Relaxed structures from a DFT study of a free-standing 3.02 nm thick (0001) film of MoP (P-6m2); 19 atomic layers, both faces Mo-terminated

They can include metastable forms, forms that only their symmetry keeps from distorting, and reference structures, such as a clean host or a free molecule. Many lattices were held, and may come from another functional.

A film (10 Mo and 9 P atoms), relaxed in PBEsol:
19
Lattice="3.2359 0 0 1.618 2.8024 0 0 0 43.6" pbc="T T F"
Mo 0 0 7.704
P 1.618 0.934 9.095
Mo 0 0 10.752
P 1.618 0.934 12.32
Mo 0 0 13.912
P 1.618 0.934 15.491
Mo 0 0 17.069
P 1.618 0.934 18.646
Mo 0 0 20.223
P 1.618 0.934 21.8
Mo 0 0 23.377
P 1.618 0.934 24.954
Mo 0 0 26.531
P 1.618 0.934 28.109
Mo 0 0 29.688
P 1.618 0.934 31.28
Mo 0 0 32.848
P 1.618 0.934 34.505
Mo 0 0 35.896

A film (10 Mo and 9 P atoms), relaxed in r2SCAN:
19
Lattice="3.2359 0 0 1.618 2.8024 0 0 0 43.6" pbc="T T F"
Mo 0 0 7.575
P 1.618 0.934 8.967
Mo 0 0 10.653
P 1.618 0.934 12.227
Mo 0 0 13.84
P 1.618 0.934 15.433
Mo 0 0 17.026
P 1.618 0.934 18.621
Mo 0 0 20.21
P 1.618 0.934 21.8
Mo 0 0 23.39
P 1.618 0.934 24.979
Mo 0 0 26.574
P 1.618 0.934 28.167
Mo 0 0 29.76
P 1.618 0.934 31.373
Mo 0 0 32.947
P 1.618 0.934 34.633
Mo 0 0 36.025
